Relaxed structures from a DFT study of Al substituting for Sc at the Σ5 (210)[001] symmetric tilt grain boundary in L12 Al3Sc

They can include metastable forms and reference structures, such as a clean host or a free molecule. Learned potentials proposed many of the starting structures, and made any amorphous part.

A slab (Al127Sc41), relaxed in r2SCAN with the first 24 atoms held:
168
Lattice="12.2598 0 0 0 9.1379 0 0 0 38.92" pbc="T T F"
Al 0.001 6.84 17.536
Al 4.088 6.84 17.536
Al 8.174 6.84 17.536
Al 2.044 8.568 18.208
Al 6.131 8.568 18.208
Al 10.217 8.568 18.208
Sc 0.001 3.914 18.576
Sc 4.088 3.914 18.576
Sc 8.174 3.914 18.576
Al 2.044 6.105 19.265
Al 6.131 6.105 19.265
Al 10.217 6.105 19.265
Al 2.044 1.536 19.653
Al 6.131 1.536 19.653
Al 10.217 1.536 19.653
Sc 0.001 8.483 20.342
Sc 4.088 8.483 20.342
Sc 8.174 8.483 20.342
Al 2.044 3.999 20.71
Al 6.131 3.999 20.71
Al 10.217 3.999 20.71
Al 0.001 2.271 21.382
Al 4.088 2.271 21.382
Al 8.174 2.271 21.382
Al 2.038 7.721 6.491
Al 6.124 7.721 6.491
Al 10.211 7.721 6.491
Sc 4.082 0.465 7.272
Sc 8.169 0.465 7.272
Sc 12.256 0.465 7.272
Al 2.037 5.134 7.479
Al 6.124 5.134 7.479
Al 10.21 5.134 7.479
Al 4.082 6.812 8.111
Al 8.169 6.812 8.111
Al 12.255 6.812 8.111
Al 2.041 2.311 8.267
Al 6.127 2.311 8.267
Al 10.214 2.311 8.267
Al 2.04 8.659 9.118
Al 6.126 8.659 9.119
Al 10.213 8.659 9.118
Sc 4.083 4.131 9.238
Sc 8.169 4.131 9.238
Sc 12.256 4.131 9.238
Al 4.083 1.379 10.036
Al 8.17 1.379 10.036
Al 12.256 1.379 10.036
Al 2.039 5.967 10.127
Al 6.126 5.966 10.127
Al 10.212 5.967 10.127
Al 2.04 3.2 11.014
Al 6.127 3.2 11.014
Al 10.213 3.2 11.014
Sc 4.083 7.79 11.017
Sc 8.169 7.79 11.017
Sc 12.256 7.79 11.017
Al 2.041 0.477 11.905
Al 6.127 0.477 11.905
Al 10.214 0.477 11.905
Al 4.083 5.047 11.952
Al 8.17 5.047 11.952
Al 12.256 5.047 11.951
Sc 4.084 2.3 12.838
Sc 8.171 2.3 12.838
Sc 12.257 2.3 12.838
Al 2.041 6.867 12.858
Al 6.128 6.867 12.859
Al 10.214 6.867 12.858
Al 2.041 4.129 13.799
Al 6.128 4.129 13.799
Al 10.214 4.129 13.799
Al 4.083 8.696 13.765
Al 8.171 8.696 13.765
Al 12.257 8.696 13.765
Al 2.04 1.37 14.644
Al 6.127 1.37 14.644
Al 10.213 1.37 14.644
Sc 4.084 5.965 14.721
Sc 8.171 5.965 14.721
Sc 12.258 5.965 14.721
Al -0.001 3.232 15.618
Al 4.086 3.232 15.619
Al 8.172 3.232 15.619
Al 2.041 7.781 15.586
Al 6.127 7.781 15.586
Al 10.214 7.781 15.586
Sc 0 0.467 16.506
Sc 4.086 0.467 16.506
Sc 8.173 0.467 16.506
Al 2.042 5.037 16.596
Al 6.129 5.037 16.596
Al 10.215 5.037 16.596
Al 2.043 2.37 17.192
Al 6.13 2.369 17.192
Al 10.217 2.37 17.192
Al 2.046 6.942 21.725
Al 6.131 6.942 21.729
Al 10.215 6.941 21.725
Al 2.046 0.469 22.323
Al 6.129 0.471 22.323
Al 10.212 0.469 22.323
Sc 0 5.04 22.407
Sc 4.091 5.04 22.407
Sc 8.17 5.038 22.408
Al 2.046 3.213 23.327
Al 6.128 3.213 23.334
Al 10.211 3.214 23.328
Al -0.001 7.805 23.293
Al 4.086 7.802 23.306
Al 8.173 7.802 23.306
Sc 4.09 1.396 24.204
Sc 8.166 1.396 24.204
Sc 12.258 1.396 24.195
Al 2.046 5.941 24.267
Al 6.128 5.944 24.283
Al 10.21 5.941 24.267
Al 4.088 4.13 25.149
Al 8.168 4.13 25.15
Al 12.258 4.131 25.136
Al 2.048 8.698 25.119
Al 6.128 8.697 25.141
Al 10.209 8.698 25.121
Al 2.051 2.298 26.05
Al 6.128 2.289 26.068
Al 10.207 2.296 26.05
Sc 4.078 6.866 26.096
Sc 8.179 6.866 26.097
Sc 12.258 6.873 26.06
Al 12.257 0.476 26.946
Al 4.089 0.47 26.987
Al 8.166 0.47 26.987
Al 2.038 5.042 27.006
Al 10.219 5.042 27.008
Al 6.129 5.056 27.027
Sc 12.258 3.212 27.841
Sc 4.093 3.219 27.89
Sc 8.161 3.219 27.892
Al 2.03 7.76 27.911
Al 6.129 7.783 27.938
Al 10.226 7.759 27.911
Al 2.038 1.409 28.787
Al 6.128 1.387 28.822
Al 10.218 1.411 28.788
Al 0 5.928 28.876
Al 4.073 5.944 28.892
Al 8.183 5.944 28.893
Sc 12.257 8.73 29.635
Sc 4.022 8.695 29.74
Sc 8.236 8.693 29.744
Al 2.033 4.094 29.788
Al 6.127 4.091 29.802
Al 10.222 4.093 29.786
Al 12.257 2.299 30.705
Al 1.945 6.822 30.669
Al 10.314 6.818 30.669
Al 6.13 6.889 30.662
Al 4.083 2.255 30.8
Al 8.17 2.254 30.8
Al 6.125 0.557 31.442
Al 1.938 0.624 31.479
Al 10.311 0.627 31.484
Al 12.252 4.915 31.648
Sc 4.077 5.046 31.654
Sc 8.179 5.047 31.654
Al 6.125 3.164 32.419
Al 2.018 3.184 32.452
Al 10.232 3.179 32.455

A slab (Al127Sc41), relaxed in r2SCAN with the first 24 atoms held:
168
Lattice="12.2598 0 0 0 9.1379 0 0 0 38.92" pbc="T T F"
Al 0.001 6.84 17.536
Al 4.088 6.84 17.536
Al 8.174 6.84 17.536
Al 2.044 8.568 18.208
Al 6.131 8.568 18.208
Al 10.217 8.568 18.208
Sc 0.001 3.914 18.576
Sc 4.088 3.914 18.576
Sc 8.174 3.914 18.576
Al 2.044 6.105 19.265
Al 6.131 6.105 19.265
Al 10.217 6.105 19.265
Al 2.044 1.536 19.653
Al 6.131 1.536 19.653
Al 10.217 1.536 19.653
Sc 0.001 8.483 20.342
Sc 4.088 8.483 20.342
Sc 8.174 8.483 20.342
Al 2.044 3.999 20.71
Al 6.131 3.999 20.71
Al 10.217 3.999 20.71
Al 0.001 2.271 21.382
Al 4.088 2.271 21.382
Al 8.174 2.271 21.382
Al 2.037 7.721 6.49
Al 6.124 7.72 6.49
Al 10.21 7.721 6.49
Sc 4.082 0.464 7.27
Sc 8.168 0.464 7.27
Sc 12.255 0.464 7.27
Al 2.037 5.134 7.479
Al 6.123 5.134 7.479
Al 10.21 5.134 7.478
Al 4.082 6.812 8.111
Al 8.168 6.812 8.111
Al 12.255 6.812 8.111
Al 2.04 2.31 8.266
Al 6.127 2.31 8.266
Al 10.213 2.31 8.266
Al 2.039 8.659 9.118
Al 6.126 8.659 9.117
Al 10.212 8.659 9.118
Sc 4.082 4.13 9.238
Sc 8.169 4.13 9.238
Sc 12.255 4.13 9.237
Al 4.083 1.379 10.035
Al 8.169 1.379 10.035
Al 12.256 1.379 10.035
Al 2.039 5.966 10.126
Al 6.125 5.966 10.126
Al 10.212 5.966 10.126
Al 2.04 3.199 11.013
Al 6.126 3.199 11.014
Al 10.213 3.199 11.013
Sc 4.082 7.789 11.016
Sc 8.169 7.789 11.016
Sc 12.256 7.789 11.016
Al 2.04 0.477 11.905
Al 6.127 0.477 11.905
Al 10.213 0.477 11.905
Al 4.083 5.046 11.951
Al 8.169 5.046 11.951
Al 12.256 5.046 11.951
Sc 4.083 2.299 12.838
Sc 8.17 2.299 12.838
Sc 12.257 2.299 12.837
Al 2.041 6.866 12.858
Al 6.127 6.866 12.858
Al 10.214 6.866 12.858
Al 2.041 4.128 13.798
Al 6.127 4.128 13.798
Al 10.214 4.129 13.798
Al 4.083 8.695 13.765
Al 8.17 8.695 13.765
Al 12.257 8.695 13.764
Al 2.04 1.37 14.644
Al 6.127 1.369 14.644
Al 10.213 1.37 14.644
Sc 4.084 5.964 14.72
Sc 8.171 5.964 14.72
Sc 12.257 5.964 14.72
Al -0.001 3.232 15.617
Al 4.085 3.232 15.618
Al 8.173 3.232 15.618
Al 2.041 7.78 15.586
Al 6.127 7.781 15.586
Al 10.214 7.78 15.586
Sc -0.001 0.466 16.505
Sc 4.086 0.467 16.506
Sc 8.173 0.467 16.506
Al 2.042 5.037 16.596
Al 6.129 5.037 16.596
Al 10.215 5.037 16.596
Al 2.042 2.369 17.191
Al 6.13 2.369 17.191
Al 10.217 2.369 17.191
Al 2.043 6.944 21.725
Al 6.13 6.944 21.728
Al 10.217 6.944 21.725
Al 2.043 0.472 22.323
Al 6.13 0.471 22.327
Al 10.215 0.472 22.324
Sc -0.001 5.04 22.416
Sc 4.089 5.041 22.405
Sc 8.172 5.041 22.405
Al 2.043 3.212 23.33
Al 6.128 3.214 23.335
Al 10.213 3.212 23.33
Al -0.001 7.808 23.3
Al 4.086 7.806 23.301
Al 8.173 7.806 23.301
Sc 4.075 1.395 24.211
Sc 8.182 1.395 24.213
Sc 12.258 1.399 24.205
Al 2.048 5.945 24.269
Al 6.128 5.939 24.27
Al 10.207 5.945 24.27
Al 4.087 4.131 25.149
Al 8.168 4.131 25.149
Al 12.258 4.127 25.146
Al 2.033 8.696 25.136
Al 6.128 8.7 25.113
Al 10.224 8.696 25.137
Al 2.038 2.297 26.07
Al 6.128 2.308 26.055
Al 10.219 2.297 26.07
Sc 4.089 6.873 26.081
Sc 8.166 6.873 26.081
Sc 12.257 6.852 26.05
Al 4.072 0.484 26.973
Al 8.184 0.482 26.974
Al 12.259 0.453 27.041
Al 6.13 5.049 27.008
Al 2.043 5.063 27.003
Al 10.215 5.063 27.004
Sc 4.078 3.238 27.895
Sc 8.181 3.238 27.898
Sc 12.258 3.256 27.868
Al 2.007 7.793 27.934
Al 6.128 7.762 27.901
Al 10.248 7.79 27.935
Al 2.022 1.389 28.789
Al 6.129 1.415 28.791
Al 10.234 1.387 28.794
Al 4.081 5.957 28.886
Al 8.174 5.957 28.887
Al 12.257 6.021 28.892
Sc 4.12 8.7 29.678
Sc 8.136 8.697 29.681
Al 2.022 4.096 29.781
Al 6.128 4.094 29.8
Al 10.236 4.093 29.782
Al 12.258 8.725 29.78
Al 2.009 6.925 30.631
Al 10.249 6.925 30.636
Al 0 2.233 30.695
Al 6.128 6.845 30.66
Al 4.082 2.239 30.781
Al 8.176 2.239 30.783
Al 2.031 0.51 31.421
Al 10.225 0.508 31.42
Al 6.127 0.581 31.447
Sc 4.028 4.997 31.636
Sc 8.227 4.996 31.636
Sc -0.001 5.018 31.654
Al 1.971 3.072 32.412
Al 10.285 3.071 32.413
Al 6.127 3.163 32.423

A slab (Al127Sc41), relaxed in r2SCAN with the first 24 atoms held:
168
Lattice="12.2598 0 0 0 9.1379 0 0 0 38.92" pbc="T T F"
Al 0.001 6.84 17.536
Al 4.088 6.84 17.536
Al 8.174 6.84 17.536
Al 2.044 8.568 18.208
Al 6.131 8.568 18.208
Al 10.217 8.568 18.208
Sc 0.001 3.914 18.576
Sc 4.088 3.914 18.576
Sc 8.174 3.914 18.576
Al 2.044 6.105 19.265
Al 6.131 6.105 19.265
Al 10.217 6.105 19.265
Al 2.044 1.536 19.653
Al 6.131 1.536 19.653
Al 10.217 1.536 19.653
Sc 0.001 8.483 20.342
Sc 4.088 8.483 20.342
Sc 8.174 8.483 20.342
Al 2.044 3.999 20.71
Al 6.131 3.999 20.71
Al 10.217 3.999 20.71
Al 0.001 2.271 21.382
Al 4.088 2.271 21.382
Al 8.174 2.271 21.382
Al 2.038 7.718 6.492
Al 6.125 7.717 6.492
Al 10.211 7.717 6.492
Sc 4.083 0.461 7.273
Sc 8.169 0.461 7.273
Sc 12.256 0.461 7.274
Al 2.037 5.131 7.48
Al 6.124 5.13 7.48
Al 10.211 5.131 7.48
Al 4.082 6.808 8.112
Al 8.169 6.808 8.112
Al 12.255 6.809 8.112
Al 2.041 2.307 8.268
Al 6.128 2.307 8.268
Al 10.214 2.307 8.268
Al 2.04 8.656 9.12
Al 6.126 8.655 9.12
Al 10.213 8.656 9.12
Sc 4.083 4.127 9.239
Sc 8.17 4.127 9.239
Sc 12.256 4.127 9.239
Al 4.083 1.376 10.037
Al 8.17 1.376 10.037
Al 12.257 1.376 10.038
Al 2.039 5.963 10.127
Al 6.126 5.963 10.127
Al 10.212 5.963 10.127
Al 2.04 3.196 11.015
Al 6.127 3.196 11.015
Al 10.213 3.196 11.015
Sc 4.083 7.786 11.018
Sc 8.17 7.787 11.018
Sc 12.256 7.787 11.019
Al 2.041 0.475 11.906
Al 6.127 0.475 11.906
Al 10.214 0.475 11.906
Al 4.083 5.044 11.952
Al 8.17 5.044 11.952
Al 12.256 5.044 11.953
Sc 4.084 2.297 12.839
Sc 8.17 2.297 12.839
Sc 12.257 2.297 12.839
Al 2.041 6.864 12.859
Al 6.128 6.864 12.859
Al 10.214 6.864 12.859
Al 2.042 4.127 13.799
Al 6.128 4.127 13.799
Al 10.214 4.127 13.799
Al 4.084 8.694 13.766
Al 8.17 8.694 13.766
Al 12.257 8.694 13.766
Al 2.04 1.369 14.645
Al 6.127 1.368 14.645
Al 10.213 1.369 14.645
Sc 4.085 5.963 14.72
Sc 8.171 5.963 14.721
Sc 12.258 5.962 14.722
Al -0.001 3.23 15.619
Al 4.086 3.231 15.619
Al 8.173 3.231 15.619
Al 2.041 7.779 15.587
Al 6.127 7.78 15.586
Al 10.214 7.779 15.587
Sc 0 0.465 16.506
Sc 4.087 0.466 16.506
Sc 8.173 0.466 16.507
Al 2.043 5.035 16.596
Al 6.129 5.036 16.596
Al 10.215 5.035 16.596
Al 2.043 2.368 17.192
Al 6.13 2.369 17.192
Al 10.217 2.368 17.192
Al 2.042 6.945 21.726
Al 6.13 6.945 21.727
Al 10.217 6.945 21.726
Al 2.042 0.471 22.322
Al 6.129 0.472 22.325
Al 10.216 0.471 22.323
Sc -0.001 5.042 22.412
Sc 4.089 5.043 22.406
Sc 8.171 5.042 22.407
Al 2.044 3.216 23.33
Al 6.127 3.216 23.337
Al 10.211 3.216 23.331
Al -0.001 7.808 23.306
Al 4.084 7.806 23.302
Al 8.174 7.807 23.302
Sc 4.074 1.398 24.206
Sc 8.181 1.397 24.206
Sc 12.258 1.406 24.188
Al 2.044 5.949 24.274
Al 6.127 5.944 24.275
Al 10.212 5.948 24.275
Al 4.083 4.133 25.15
Al 8.171 4.133 25.15
Al 2.029 8.702 25.14
Al 6.128 8.704 25.119
Al 10.227 8.703 25.141
Al 12.258 4.135 25.152
Al 2.033 2.295 26.067
Al 6.128 2.305 26.056
Al 10.222 2.295 26.067
Sc 4.085 6.874 26.08
Sc 8.17 6.874 26.08
Sc 12.258 6.871 26.072
Al 4.074 0.483 26.968
Al 8.178 0.483 26.969
Al 12.257 0.465 27.025
Al 6.129 5.046 27.007
Al 2.035 5.07 27.018
Al 10.221 5.071 27.018
Sc 4.071 3.231 27.895
Sc 8.183 3.23 27.896
Sc 12.256 3.249 27.861
Al 6.128 7.761 27.892
Al 1.986 7.813 27.957
Al 10.27 7.812 27.959
Al 1.992 1.365 28.795
Al 6.128 1.405 28.783
Al 10.26 1.364 28.794
Al 4.092 5.946 28.875
Al 8.162 5.946 28.876
Al 12.257 6.065 28.907
Sc 4.11 8.688 29.663
Sc 8.143 8.688 29.664
Al 2.018 4.097 29.772
Al 6.127 4.073 29.795
Al 10.237 4.095 29.774
Al 12.256 2.214 30.644
Al 6.127 6.844 30.646
Al 2.057 6.894 30.654
Al 10.197 6.893 30.655
Al 4.065 2.216 30.788
Al 8.188 2.215 30.791
Al 2.014 0.488 31.397
Al 10.236 0.488 31.396
Al 6.125 0.56 31.433
Sc 4.049 4.976 31.626
Sc 8.202 4.975 31.632
Sc 12.258 5.04 31.641
Al 12.256 7.973 31.977
Al 1.971 3.073 32.384
Al 6.123 3.136 32.409
Al 10.282 3.072 32.383
